Relaxed structures from a DFT study of an adlayer of atomic N on Co/Si-terminated CoSi2(110)

They can include metastable forms and reference structures, such as a clean host or a free molecule. Learned potentials proposed many of the starting structures, and made any amorphous part.

A slab (Co30NSi60), relaxed in rev-vdW-DF2 with the first 54 atoms held:
91
Lattice="11.3475 0 0 -3.7825 10.6985 0 0 0 22.5" pbc="T T F"
Co 0 0 6
Si 6.935 0.446 6
Si 9.456 1.337 6
Co 5.043 1.783 6
Si 0.63 2.229 6
Si 3.152 3.12 6
Co -1.261 3.566 6
Si 5.674 4.012 6
Si 8.195 4.904 6
Co 3.783 5.349 6
Si -0.63 5.795 6
Si 1.891 6.687 6
Co -2.522 7.132 6
Si 4.413 7.578 6
Si 6.935 8.47 6
Co 2.522 8.915 6
Si -1.891 9.361 6
Si 0.63 10.253 6
Si 1.261 0.446 7.891
Co 8.195 0.892 7.891
Si 3.783 1.337 7.891
Si 6.304 2.229 7.891
Co 1.891 2.675 7.891
Si 8.826 3.12 7.891
Si 0 4.012 7.891
Co 6.935 4.458 7.891
Si 2.522 4.904 7.891
Si 5.043 5.795 7.891
Co 0.63 6.241 7.891
Si 7.565 6.687 7.891
Si -1.261 7.578 7.891
Co 5.674 8.024 7.891
Si 1.261 8.47 7.891
Si 3.782 9.361 7.891
Co -0.63 9.807 7.891
Si 6.304 10.253 7.891
Co 0 0 9.783
Si 6.935 0.446 9.783
Si 9.456 1.337 9.783
Co 5.043 1.783 9.783
Si 0.63 2.229 9.783
Si 3.152 3.12 9.783
Co -1.261 3.566 9.783
Si 5.674 4.012 9.783
Si 8.195 4.904 9.783
Co 3.783 5.349 9.783
Si -0.63 5.795 9.783
Si 1.891 6.687 9.783
Co -2.522 7.132 9.783
Si 4.413 7.578 9.783
Si 6.935 8.47 9.783
Co 2.522 8.915 9.783
Si -1.891 9.361 9.783
Si 0.63 10.253 9.783
Co 1.883 2.688 11.609
Co 0.63 6.241 11.603
Co -0.622 9.794 11.609
Si 1.287 0.461 11.657
Co 8.195 0.892 11.745
Si 3.756 1.323 11.657
Si 6.262 2.216 11.696
Si 8.864 3.132 11.696
Si 0.016 4.022 11.663
Co 6.934 4.449 11.68
Si 2.53 4.913 11.695
Si 5.031 5.791 11.703
Si 7.578 6.691 11.703
Si -1.27 7.568 11.695
Co 5.674 8.032 11.68
Si 1.245 8.46 11.663
Si 3.745 9.349 11.696
Si 6.346 10.266 11.697
Co 0.137 0.014 13.52
Co 4.907 1.769 13.52
Co -1.157 3.644 13.529
Si 5.603 3.973 13.5
Si 8.264 4.906 13.497
Si 4.344 7.575 13.496
Si 7.005 8.509 13.501
Co 2.418 8.837 13.529
Si 6.675 0.351 13.556
Si 9.716 1.431 13.556
Si 0.757 2.28 13.645
Si 3.069 3.14 13.568
Co 3.765 5.352 13.578
Si -0.556 5.863 13.571
Si 1.816 6.619 13.571
Co -2.504 7.129 13.578
Si -1.808 9.341 13.568
Si 0.504 10.201 13.645
N 8.195 0.892 13.966

A slab (Co30NSi60), relaxed in rev-vdW-DF2 with the first 54 atoms held:
91
Lattice="11.3475 0 0 -3.7825 10.6985 0 0 0 22.5" pbc="T T F"
Co 0 0 6
Si 6.935 0.446 6
Si 9.456 1.337 6
Co 5.043 1.783 6
Si 0.63 2.229 6
Si 3.152 3.12 6
Co -1.261 3.566 6
Si 5.674 4.012 6
Si 8.195 4.904 6
Co 3.783 5.349 6
Si -0.63 5.795 6
Si 1.891 6.687 6
Co -2.522 7.132 6
Si 4.413 7.578 6
Si 6.935 8.47 6
Co 2.522 8.915 6
Si -1.891 9.361 6
Si 0.63 10.253 6
Si 1.261 0.446 7.891
Co 8.195 0.892 7.891
Si 3.783 1.337 7.891
Si 6.304 2.229 7.891
Co 1.891 2.675 7.891
Si 8.826 3.12 7.891
Si 0 4.012 7.891
Co 6.935 4.458 7.891
Si 2.522 4.904 7.891
Si 5.043 5.795 7.891
Co 0.63 6.241 7.891
Si 7.565 6.687 7.891
Si -1.261 7.578 7.891
Co 5.674 8.024 7.891
Si 1.261 8.47 7.891
Si 3.782 9.361 7.891
Co -0.63 9.807 7.891
Si 6.304 10.253 7.891
Co 0 0 9.783
Si 6.935 0.446 9.783
Si 9.456 1.337 9.783
Co 5.043 1.783 9.783
Si 0.63 2.229 9.783
Si 3.152 3.12 9.783
Co -1.261 3.566 9.783
Si 5.674 4.012 9.783
Si 8.195 4.904 9.783
Co 3.783 5.349 9.783
Si -0.63 5.795 9.783
Si 1.891 6.687 9.783
Co -2.522 7.132 9.783
Si 4.413 7.578 9.783
Si 6.935 8.47 9.783
Co 2.522 8.915 9.783
Si -1.891 9.361 9.783
Si 0.63 10.253 9.783
Co 8.184 0.889 11.626
Co 1.883 2.669 11.645
Co 6.946 4.457 11.648
Co 0.619 6.242 11.647
Co 5.682 8.029 11.646
Co -0.619 9.81 11.625
Si 1.255 0.424 11.713
Si 3.782 1.338 11.675
Si 6.303 2.232 11.678
Si 8.851 3.107 11.719
Si -0.012 4.009 11.702
Si 2.522 4.905 11.683
Si 5.043 5.794 11.684
Si 7.577 6.69 11.702
Si -1.286 7.592 11.718
Si 1.263 8.466 11.678
Si 3.783 9.361 11.676
Si 6.311 10.275 11.714
Co 5.058 1.733 13.546
Si 0.653 2.234 13.528
Si 3.209 3.111 13.504
Si 5.632 3.969 13.504
Si 8.195 4.897 13.527
Co 3.781 5.349 13.544
Si -0.628 5.802 13.527
Si 1.93 6.729 13.505
Si 4.353 7.586 13.504
Si 6.915 8.465 13.528
Co 2.504 8.966 13.547
Co 0.002 0 13.582
Si 7.184 0.532 13.617
Si 9.453 1.336 13.648
Co -1.243 3.573 13.591
Co 8.81 7.126 13.591
Si -1.886 9.362 13.648
Si 0.383 10.162 13.616
N 5.673 0.002 14.365

A slab (Co30NSi60), relaxed in rev-vdW-DF2 with the first 54 atoms held:
91
Lattice="11.3475 0 0 -3.7825 10.6985 0 0 0 22.5" pbc="T T F"
Co 0 0 6
Si 6.935 0.446 6
Si 9.456 1.337 6
Co 5.043 1.783 6
Si 0.63 2.229 6
Si 3.152 3.12 6
Co -1.261 3.566 6
Si 5.674 4.012 6
Si 8.195 4.904 6
Co 3.783 5.349 6
Si -0.63 5.795 6
Si 1.891 6.687 6
Co -2.522 7.132 6
Si 4.413 7.578 6
Si 6.935 8.47 6
Co 2.522 8.915 6
Si -1.891 9.361 6
Si 0.63 10.253 6
Si 1.261 0.446 7.891
Co 8.195 0.892 7.891
Si 3.783 1.337 7.891
Si 6.304 2.229 7.891
Co 1.891 2.675 7.891
Si 8.826 3.12 7.891
Si 0 4.012 7.891
Co 6.935 4.458 7.891
Si 2.522 4.904 7.891
Si 5.043 5.795 7.891
Co 0.63 6.241 7.891
Si 7.565 6.687 7.891
Si -1.261 7.578 7.891
Co 5.674 8.024 7.891
Si 1.261 8.47 7.891
Si 3.782 9.361 7.891
Co -0.63 9.807 7.891
Si 6.304 10.253 7.891
Co 0 0 9.783
Si 6.935 0.446 9.783
Si 9.456 1.337 9.783
Co 5.043 1.783 9.783
Si 0.63 2.229 9.783
Si 3.152 3.12 9.783
Co -1.261 3.566 9.783
Si 5.674 4.012 9.783
Si 8.195 4.904 9.783
Co 3.783 5.349 9.783
Si -0.63 5.795 9.783
Si 1.891 6.687 9.783
Co -2.522 7.132 9.783
Si 4.413 7.578 9.783
Si 6.935 8.47 9.783
Co 2.522 8.915 9.783
Si -1.891 9.361 9.783
Si 0.63 10.253 9.783
Co 8.204 0.878 11.61
Co 6.926 4.471 11.61
Co 5.674 8.024 11.604
Si 1.226 0.431 11.696
Si 3.824 1.348 11.697
Si 6.33 2.243 11.659
Co 1.891 2.675 11.745
Si 8.8 3.106 11.659
Si -0.042 4.002 11.697
Si 2.557 4.919 11.696
Si 5.057 5.804 11.666
Co 0.629 6.233 11.67
Si 7.575 6.697 11.697
Si -1.274 7.574 11.706
Si 1.274 8.474 11.706
Si 3.772 9.351 11.697
Co -0.629 9.814 11.67
Si 6.29 10.244 11.665
Co 5.176 1.793 13.52
Co 9.953 3.557 13.52
Co 3.879 5.431 13.529
Si -0.684 5.763 13.511
Si 1.941 6.684 13.508
Si -1.942 9.364 13.507
Si 0.684 10.285 13.51
Co 7.468 10.617 13.529
Si 7.016 0.424 13.567
Si 9.335 1.286 13.643
Si 0.371 2.135 13.558
Si 3.411 3.215 13.558
Si 5.795 4.064 13.643
Si 8.114 4.926 13.567
Co 8.812 7.137 13.579
Si 4.485 7.647 13.57
Si 6.863 8.4 13.57
Co 2.536 8.911 13.579
N 1.891 2.675 13.966

A slab (Co30N3Si60), relaxed in rev-vdW-DF2 with the first 54 atoms held:
93
Lattice="11.3475 0 0 -3.7825 10.6985 0 0 0 22.5" pbc="T T F"
Co 0 0 6
Si 6.935 0.446 6
Si 9.456 1.337 6
Co 5.043 1.783 6
Si 0.63 2.229 6
Si 3.152 3.12 6
Co -1.261 3.566 6
Si 5.674 4.012 6
Si 8.195 4.904 6
Co 3.783 5.349 6
Si -0.63 5.795 6
Si 1.891 6.687 6
Co -2.522 7.132 6
Si 4.413 7.578 6
Si 6.935 8.47 6
Co 2.522 8.915 6
Si -1.891 9.361 6
Si 0.63 10.253 6
Si 1.261 0.446 7.891
Co 8.195 0.892 7.891
Si 3.783 1.337 7.891
Si 6.304 2.229 7.891
Co 1.891 2.675 7.891
Si 8.826 3.12 7.891
Si 0 4.012 7.891
Co 6.935 4.458 7.891
Si 2.522 4.904 7.891
Si 5.043 5.795 7.891
Co 0.63 6.241 7.891
Si 7.565 6.687 7.891
Si -1.261 7.578 7.891
Co 5.674 8.024 7.891
Si 1.261 8.47 7.891
Si 3.782 9.361 7.891
Co -0.63 9.807 7.891
Si 6.304 10.253 7.891
Co 0 0 9.783
Si 6.935 0.446 9.783
Si 9.456 1.337 9.783
Co 5.043 1.783 9.783
Si 0.63 2.229 9.783
Si 3.152 3.12 9.783
Co -1.261 3.566 9.783
Si 5.674 4.012 9.783
Si 8.195 4.904 9.783
Co 3.783 5.349 9.783
Si -0.63 5.795 9.783
Si 1.891 6.687 9.783
Co -2.522 7.132 9.783
Si 4.413 7.578 9.783
Si 6.935 8.47 9.783
Co 2.522 8.915 9.783
Si -1.891 9.361 9.783
Si 0.63 10.253 9.783
Co 6.908 4.44 11.594
Co 0.657 6.258 11.595
Si 1.262 0.444 11.669
Co 8.195 0.904 11.659
Si 3.763 1.328 11.697
Si 6.299 2.218 11.703
Co 1.866 2.675 11.661
Si 8.824 3.151 11.692
Si -0.004 4.041 11.689
Si 2.536 4.914 11.701
Si 5.029 5.785 11.701
Si 7.569 6.658 11.689
Si -1.259 7.548 11.692
Co 5.699 8.023 11.661
Si 1.266 8.481 11.704
Si 3.802 9.371 11.697
Co -0.63 9.795 11.659
Si 6.303 10.254 11.669
Co 0 0 13.469
Co 5.041 1.752 13.545
Si 3.196 3.12 13.511
Co -1.294 3.823 13.542
Si 5.631 3.98 13.537
Si 1.934 6.718 13.537
Co 8.859 6.876 13.542
Si 4.37 7.578 13.511
Co 2.524 8.946 13.546
Si 9.562 1.515 13.588
Si 0.559 2.314 13.58
Si 7.953 4.774 13.616
Co 3.783 5.349 13.562
Si -0.388 5.925 13.616
Si 7.005 8.384 13.58
Si -1.998 9.184 13.588
Si 7.202 0.549 13.708
Si 0.363 10.15 13.708
N 5.674 0 14.287
N 8.433 1.025 14.748
N -0.869 9.674 14.748

A slab (Co30N3Si60), relaxed in rev-vdW-DF2 with the first 54 atoms held:
93
Lattice="11.3475 0 0 -3.7825 10.6985 0 0 0 22.5" pbc="T T F"
Co 0 0 6
Si 6.935 0.446 6
Si 9.456 1.337 6
Co 5.043 1.783 6
Si 0.63 2.229 6
Si 3.152 3.12 6
Co -1.261 3.566 6
Si 5.674 4.012 6
Si 8.195 4.904 6
Co 3.783 5.349 6
Si -0.63 5.795 6
Si 1.891 6.687 6
Co -2.522 7.132 6
Si 4.413 7.578 6
Si 6.935 8.47 6
Co 2.522 8.915 6
Si -1.891 9.361 6
Si 0.63 10.253 6
Si 1.261 0.446 7.891
Co 8.195 0.892 7.891
Si 3.783 1.337 7.891
Si 6.304 2.229 7.891
Co 1.891 2.675 7.891
Si 8.826 3.12 7.891
Si 0 4.012 7.891
Co 6.935 4.458 7.891
Si 2.522 4.904 7.891
Si 5.043 5.795 7.891
Co 0.63 6.241 7.891
Si 7.565 6.687 7.891
Si -1.261 7.578 7.891
Co 5.674 8.024 7.891
Si 1.261 8.47 7.891
Si 3.782 9.361 7.891
Co -0.63 9.807 7.891
Si 6.304 10.253 7.891
Co 0 0 9.783
Si 6.935 0.446 9.783
Si 9.456 1.337 9.783
Co 5.043 1.783 9.783
Si 0.63 2.229 9.783
Si 3.152 3.12 9.783
Co -1.261 3.566 9.783
Si 5.674 4.012 9.783
Si 8.195 4.904 9.783
Co 3.783 5.349 9.783
Si -0.63 5.795 9.783
Si 1.891 6.687 9.783
Co -2.522 7.132 9.783
Si 4.413 7.578 9.783
Si 6.935 8.47 9.783
Co 2.522 8.915 9.783
Si -1.891 9.361 9.783
Si 0.63 10.253 9.783
Si 3.734 1.312 11.577
Si 0.025 4.045 11.626
Si 2.501 4.977 11.646
Co 0.605 6.268 11.596
Co 5.696 8.02 11.585
Co -0.601 9.801 11.627
Si 1.281 0.416 11.656
Co 1.885 2.721 11.692
Si 8.89 3.111 11.697
Si 5.059 5.8 11.684
Si 7.571 6.66 11.691
Si -1.292 7.575 11.698
Si 1.273 8.469 11.687
Si 3.771 9.341 11.703
Si 6.316 10.24 11.697
Co 8.138 0.917 11.767
Si 6.168 2.188 11.757
Co 6.926 4.385 11.768
Co -1.045 3.525 13.521
Si 5.526 3.986 13.538
Si 8.399 4.838 13.482
Co 3.736 5.592 13.53
Si -0.618 5.786 13.537
Si 6.969 8.423 13.531
Co -3.704 10.6 13.545
Si 6.594 0.337 13.567
Si 9.575 1.216 13.58
Co 4.665 1.634 13.582
Si 3.147 3.448 13.556
Si 1.688 6.587 13.601
Co 8.826 7.068 13.561
Si 4.606 7.73 13.595
Co 2.524 8.738 13.565
Si -1.841 9.286 13.555
Si 0.529 9.989 13.704
Si 1.301 1.818 13.761
N 8.014 1.03 14.125
N -0.346 1.857 14.355
N 2.769 2.149 14.631

A slab (Co30N3Si60), relaxed in rev-vdW-DF2 with the first 54 atoms held:
93
Lattice="11.3475 0 0 -3.7825 10.6985 0 0 0 22.5" pbc="T T F"
Co 0 0 6
Si 6.935 0.446 6
Si 9.456 1.337 6
Co 5.043 1.783 6
Si 0.63 2.229 6
Si 3.152 3.12 6
Co -1.261 3.566 6
Si 5.674 4.012 6
Si 8.195 4.904 6
Co 3.783 5.349 6
Si -0.63 5.795 6
Si 1.891 6.687 6
Co -2.522 7.132 6
Si 4.413 7.578 6
Si 6.935 8.47 6
Co 2.522 8.915 6
Si -1.891 9.361 6
Si 0.63 10.253 6
Si 1.261 0.446 7.891
Co 8.195 0.892 7.891
Si 3.783 1.337 7.891
Si 6.304 2.229 7.891
Co 1.891 2.675 7.891
Si 8.826 3.12 7.891
Si 0 4.012 7.891
Co 6.935 4.458 7.891
Si 2.522 4.904 7.891
Si 5.043 5.795 7.891
Co 0.63 6.241 7.891
Si 7.565 6.687 7.891
Si -1.261 7.578 7.891
Co 5.674 8.024 7.891
Si 1.261 8.47 7.891
Si 3.782 9.361 7.891
Co -0.63 9.807 7.891
Si 6.304 10.253 7.891
Co 0 0 9.783
Si 6.935 0.446 9.783
Si 9.456 1.337 9.783
Co 5.043 1.783 9.783
Si 0.63 2.229 9.783
Si 3.152 3.12 9.783
Co -1.261 3.566 9.783
Si 5.674 4.012 9.783
Si 8.195 4.904 9.783
Co 3.783 5.349 9.783
Si -0.63 5.795 9.783
Si 1.891 6.687 9.783
Co -2.522 7.132 9.783
Si 4.413 7.578 9.783
Si 6.935 8.47 9.783
Co 2.522 8.915 9.783
Si -1.891 9.361 9.783
Si 0.63 10.253 9.783
Co 1.868 2.673 11.626
Si 0.034 4.045 11.619
Co 0.607 6.267 11.61
Co -0.621 9.836 11.615
Si 1.258 0.441 11.692
Co 8.178 0.9 11.672
Si 3.751 1.359 11.652
Si 6.276 2.206 11.706
Si 8.887 3.128 11.702
Co 6.934 4.44 11.731
Si 2.493 4.902 11.654
Si 5.001 5.776 11.697
Si 7.598 6.693 11.701
Si -1.263 7.614 11.682
Co 5.667 8.001 11.656
Si 1.269 8.475 11.67
Si 3.787 9.368 11.72
Si 6.306 10.254 11.699
Co 4.938 1.691 13.53
Co -1.047 3.652 13.487
Si 5.394 3.906 13.525
Si 8.45 4.977 13.548
Co 3.656 5.331 13.513
Si 1.864 6.738 13.532
Co -2.448 7.191 13.543
Si 4.314 7.543 13.505
Si 6.953 8.457 13.497
Co -3.726 10.673 13.531
Si 9.587 1.435 13.614
Si 0.731 2.179 13.649
Si 3.06 3.079 13.615
Co 2.475 8.941 13.567
Si 0.399 10.011 13.608
Si 7.176 0.502 13.712
Si -0.496 5.916 13.653
Si -1.857 9.387 13.669
N 6.947 4.364 13.919
N 5.606 0.03 14.305
N 8.399 1.015 14.739

A slab (Co30N3Si60), relaxed in rev-vdW-DF2 with the first 54 atoms held:
93
Lattice="11.3475 0 0 -3.7825 10.6985 0 0 0 22.5" pbc="T T F"
Co 0 0 6
Si 6.935 0.446 6
Si 9.456 1.337 6
Co 5.043 1.783 6
Si 0.63 2.229 6
Si 3.152 3.12 6
Co -1.261 3.566 6
Si 5.674 4.012 6
Si 8.195 4.904 6
Co 3.783 5.349 6
Si -0.63 5.795 6
Si 1.891 6.687 6
Co -2.522 7.132 6
Si 4.413 7.578 6
Si 6.935 8.47 6
Co 2.522 8.915 6
Si -1.891 9.361 6
Si 0.63 10.253 6
Si 1.261 0.446 7.891
Co 8.195 0.892 7.891
Si 3.783 1.337 7.891
Si 6.304 2.229 7.891
Co 1.891 2.675 7.891
Si 8.826 3.12 7.891
Si 0 4.012 7.891
Co 6.935 4.458 7.891
Si 2.522 4.904 7.891
Si 5.043 5.795 7.891
Co 0.63 6.241 7.891
Si 7.565 6.687 7.891
Si -1.261 7.578 7.891
Co 5.674 8.024 7.891
Si 1.261 8.47 7.891
Si 3.782 9.361 7.891
Co -0.63 9.807 7.891
Si 6.304 10.253 7.891
Co 0 0 9.783
Si 6.935 0.446 9.783
Si 9.456 1.337 9.783
Co 5.043 1.783 9.783
Si 0.63 2.229 9.783
Si 3.152 3.12 9.783
Co -1.261 3.566 9.783
Si 5.674 4.012 9.783
Si 8.195 4.904 9.783
Co 3.783 5.349 9.783
Si -0.63 5.795 9.783
Si 1.891 6.687 9.783
Co -2.522 7.132 9.783
Si 4.413 7.578 9.783
Si 6.935 8.47 9.783
Co 2.522 8.915 9.783
Si -1.891 9.361 9.783
Si 0.63 10.253 9.783
Co 8.195 0.891 11.626
Si 6.338 2.241 11.624
Si 8.792 3.107 11.623
Co 6.934 4.457 11.626
Si 5.077 5.807 11.624
Si 7.531 6.673 11.623
Co 5.674 8.023 11.626
Si 3.816 9.373 11.624
Si 6.27 10.239 11.623
Si 1.197 0.429 11.696
Si 3.846 1.355 11.696
Co 1.891 2.675 11.741
Si -0.064 3.995 11.695
Si 2.585 4.921 11.696
Co 0.63 6.241 11.741
Si -1.324 7.561 11.695
Si 1.324 8.488 11.696
Co -0.631 9.808 11.741
Co 5.238 1.845 13.487
Si 0.36 2.139 13.534
Si 3.422 3.211 13.535
Co 9.891 3.505 13.486
Co 3.977 5.412 13.488
Si -0.901 5.705 13.534
Si 2.161 6.777 13.535
Co 8.63 7.071 13.486
Co 2.716 8.978 13.488
Si -2.162 9.271 13.534
Si 0.9 10.343 13.535
Co 7.369 10.637 13.486
Si 7.069 0.481 13.681
Si 9.32 1.304 13.68
Si 5.808 4.047 13.681
Si 8.06 4.87 13.68
Si 4.547 7.613 13.681
Si 6.799 8.436 13.68
N 1.89 2.675 13.909
N 0.63 6.241 13.909
N -0.632 9.809 13.909

A slab (Co30N6Si60), relaxed in rev-vdW-DF2 with the first 54 atoms held:
96
Lattice="11.3475 0 0 -3.7825 10.6985 0 0 0 22.5" pbc="T T F"
Co 0 0 6
Si 6.935 0.446 6
Si 9.456 1.337 6
Co 5.043 1.783 6
Si 0.63 2.229 6
Si 3.152 3.12 6
Co -1.261 3.566 6
Si 5.674 4.012 6
Si 8.195 4.904 6
Co 3.783 5.349 6
Si -0.63 5.795 6
Si 1.891 6.687 6
Co -2.522 7.132 6
Si 4.413 7.578 6
Si 6.935 8.47 6
Co 2.522 8.915 6
Si -1.891 9.361 6
Si 0.63 10.253 6
Si 1.261 0.446 7.891
Co 8.195 0.892 7.891
Si 3.783 1.337 7.891
Si 6.304 2.229 7.891
Co 1.891 2.675 7.891
Si 8.826 3.12 7.891
Si 0 4.012 7.891
Co 6.935 4.458 7.891
Si 2.522 4.904 7.891
Si 5.043 5.795 7.891
Co 0.63 6.241 7.891
Si 7.565 6.687 7.891
Si -1.261 7.578 7.891
Co 5.674 8.024 7.891
Si 1.261 8.47 7.891
Si 3.782 9.361 7.891
Co -0.63 9.807 7.891
Si 6.304 10.253 7.891
Co 0 0 9.783
Si 6.935 0.446 9.783
Si 9.456 1.337 9.783
Co 5.043 1.783 9.783
Si 0.63 2.229 9.783
Si 3.152 3.12 9.783
Co -1.261 3.566 9.783
Si 5.674 4.012 9.783
Si 8.195 4.904 9.783
Co 3.783 5.349 9.783
Si -0.63 5.795 9.783
Si 1.891 6.687 9.783
Co -2.522 7.132 9.783
Si 4.413 7.578 9.783
Si 6.935 8.47 9.783
Co 2.522 8.915 9.783
Si -1.891 9.361 9.783
Si 0.63 10.253 9.783
Co 8.185 0.897 11.646
Co 1.891 2.675 11.648
Co 6.946 4.452 11.646
Co 0.619 6.245 11.647
Co 5.674 8.024 11.647
Co -0.62 9.801 11.646
Si 1.267 0.442 11.657
Si 3.767 1.329 11.685
Si 6.297 2.224 11.701
Si 8.833 3.125 11.701
Si 0.014 4.02 11.686
Si 2.516 4.907 11.658
Si 5.05 5.791 11.657
Si 7.55 6.678 11.686
Si -1.268 7.573 11.702
Si 1.268 8.474 11.702
Si 3.798 9.369 11.686
Si 6.298 10.257 11.658
Co 0 0.001 13.457
Co 5.006 1.695 13.534
Si 0.589 2.234 13.535
Si 3.193 3.115 13.534
Co -1.225 3.654 13.535
Co 3.784 5.349 13.456
Co 8.788 7.045 13.536
Si 4.372 7.583 13.534
Si 6.975 8.465 13.535
Co 2.559 9.002 13.533
Si 9.579 1.439 13.568
Si 5.551 3.909 13.566
Si 2.015 6.787 13.568
Si -2.015 9.26 13.569
Si 7.203 0.588 13.697
Si 7.927 4.761 13.696
Si -0.363 5.941 13.698
Si 0.363 10.107 13.698
N 5.673 0.001 14.254
N -1.891 5.349 14.255
N 8.436 1.026 14.744
N 6.693 4.324 14.743
N 0.872 6.375 14.744
N -0.872 9.675 14.745

A slab (Co30N6Si60), relaxed in rev-vdW-DF2 with the first 54 atoms held:
96
Lattice="11.3475 0 0 -3.7825 10.6985 0 0 0 22.5" pbc="T T F"
Co 0 0 6
Si 6.935 0.446 6
Si 9.456 1.337 6
Co 5.043 1.783 6
Si 0.63 2.229 6
Si 3.152 3.12 6
Co -1.261 3.566 6
Si 5.674 4.012 6
Si 8.195 4.904 6
Co 3.783 5.349 6
Si -0.63 5.795 6
Si 1.891 6.687 6
Co -2.522 7.132 6
Si 4.413 7.578 6
Si 6.935 8.47 6
Co 2.522 8.915 6
Si -1.891 9.361 6
Si 0.63 10.253 6
Si 1.261 0.446 7.891
Co 8.195 0.892 7.891
Si 3.783 1.337 7.891
Si 6.304 2.229 7.891
Co 1.891 2.675 7.891
Si 8.826 3.12 7.891
Si 0 4.012 7.891
Co 6.935 4.458 7.891
Si 2.522 4.904 7.891
Si 5.043 5.795 7.891
Co 0.63 6.241 7.891
Si 7.565 6.687 7.891
Si -1.261 7.578 7.891
Co 5.674 8.024 7.891
Si 1.261 8.47 7.891
Si 3.782 9.361 7.891
Co -0.63 9.807 7.891
Si 6.304 10.253 7.891
Co 0 0 9.783
Si 6.935 0.446 9.783
Si 9.456 1.337 9.783
Co 5.043 1.783 9.783
Si 0.63 2.229 9.783
Si 3.152 3.12 9.783
Co -1.261 3.566 9.783
Si 5.674 4.012 9.783
Si 8.195 4.904 9.783
Co 3.783 5.349 9.783
Si -0.63 5.795 9.783
Si 1.891 6.687 9.783
Co -2.522 7.132 9.783
Si 4.413 7.578 9.783
Si 6.935 8.47 9.783
Co 2.522 8.915 9.783
Si -1.891 9.361 9.783
Si 0.63 10.253 9.783
Si 3.715 1.281 11.537
Si 5.164 5.794 11.548
Si 3.865 9.322 11.539
Si 1.27 0.485 11.629
Si 8.861 2.997 11.628
Si 0.052 4.088 11.599
Si 6.255 10.277 11.635
Si 6.093 2.299 11.725
Co 7.027 4.443 11.706
Si 2.567 5.045 11.684
Si 7.568 6.687 11.659
Si -1.377 7.577 11.687
Co 5.685 8.005 11.657
Si 1.392 8.6 11.719
Co -0.613 9.742 11.728
Co 7.924 0.873 11.806
Co 1.933 2.754 11.758
Co 0.609 6.35 11.81
Co -0.779 2.921 13.382
Co 4.006 5.776 13.44
Co -0.045 0.2 13.485
Co 4.529 2.01 13.493
Si 2.163 7.089 13.549
Co 8.653 7.197 13.548
Si -2.171 9.399 13.512
Co 2.891 9.433 13.494
Si 9.31 1.059 13.638
Si 5.687 4.113 13.569
Si 6.878 8.651 13.584
Si 0.865 10.452 13.58
Si 8.454 4.122 13.735
Si 3.207 3.8 13.751
Si 4.592 7.9 13.83
N 7.662 0.547 13.932
Si -0.485 5.125 13.916
N 0.67 6.347 13.899
N -0.568 9.649 13.887
Si 1.206 1.97 13.968
N 9.228 5.577 14.282
Si 6.503 1.788 14.356
N 2.71 2.428 14.647
N 7.088 3.418 14.602

A slab (Co30N6Si60), relaxed in rev-vdW-DF2 with the first 54 atoms held:
96
Lattice="11.3475 0 0 -3.7825 10.6985 0 0 0 22.5" pbc="T T F"
Co 0 0 6
Si 6.935 0.446 6
Si 9.456 1.337 6
Co 5.043 1.783 6
Si 0.63 2.229 6
Si 3.152 3.12 6
Co -1.261 3.566 6
Si 5.674 4.012 6
Si 8.195 4.904 6
Co 3.783 5.349 6
Si -0.63 5.795 6
Si 1.891 6.687 6
Co -2.522 7.132 6
Si 4.413 7.578 6
Si 6.935 8.47 6
Co 2.522 8.915 6
Si -1.891 9.361 6
Si 0.63 10.253 6
Si 1.261 0.446 7.891
Co 8.195 0.892 7.891
Si 3.783 1.337 7.891
Si 6.304 2.229 7.891
Co 1.891 2.675 7.891
Si 8.826 3.12 7.891
Si 0 4.012 7.891
Co 6.935 4.458 7.891
Si 2.522 4.904 7.891
Si 5.043 5.795 7.891
Co 0.63 6.241 7.891
Si 7.565 6.687 7.891
Si -1.261 7.578 7.891
Co 5.674 8.024 7.891
Si 1.261 8.47 7.891
Si 3.782 9.361 7.891
Co -0.63 9.807 7.891
Si 6.304 10.253 7.891
Co 0 0 9.783
Si 6.935 0.446 9.783
Si 9.456 1.337 9.783
Co 5.043 1.783 9.783
Si 0.63 2.229 9.783
Si 3.152 3.12 9.783
Co -1.261 3.566 9.783
Si 5.674 4.012 9.783
Si 8.195 4.904 9.783
Co 3.783 5.349 9.783
Si -0.63 5.795 9.783
Si 1.891 6.687 9.783
Co -2.522 7.132 9.783
Si 4.413 7.578 9.783
Si 6.935 8.47 9.783
Co 2.522 8.915 9.783
Si -1.891 9.361 9.783
Si 0.63 10.253 9.783
Si 0.01 4.001 11.647
Si 5.067 5.801 11.642
Co 0.635 6.229 11.612
Co 5.684 8.034 11.625
Si 6.25 10.247 11.586
Si 1.226 0.422 11.673
Co 8.184 0.897 11.675
Si 3.794 1.325 11.683
Si 6.317 2.248 11.68
Co 1.898 2.666 11.732
Si 8.819 3.127 11.69
Co 6.951 4.478 11.665
Si 2.55 4.92 11.681
Si 7.569 6.697 11.701
Si -1.267 7.593 11.671
Si 1.27 8.458 11.706
Si 3.773 9.354 11.7
Co -0.626 9.815 11.652
Co 7.39 10.629 13.421
Co 5.092 1.7 13.503
Si 0.396 2.123 13.501
Si 3.383 3.189 13.533
Co -1.244 3.686 13.509
Co 3.846 5.396 13.47
Co -2.489 7.055 13.542
Si 4.407 7.621 13.523
Si 9.443 1.497 13.616
Si 5.651 3.951 13.623
Si -0.331 5.992 13.581
Si 1.984 6.715 13.593
Si 6.952 8.362 13.584
Co 2.513 8.928 13.568
Si -2.079 9.317 13.555
Si 7.247 0.387 13.73
Si 7.972 4.831 13.716
Si 0.377 10.012 13.7
N 1.892 2.631 14.006
N 5.64 0.011 14.253
N -1.797 5.365 14.279
N -0.892 9.62 14.725
N 8.409 0.928 14.822
N 6.796 4.332 14.803
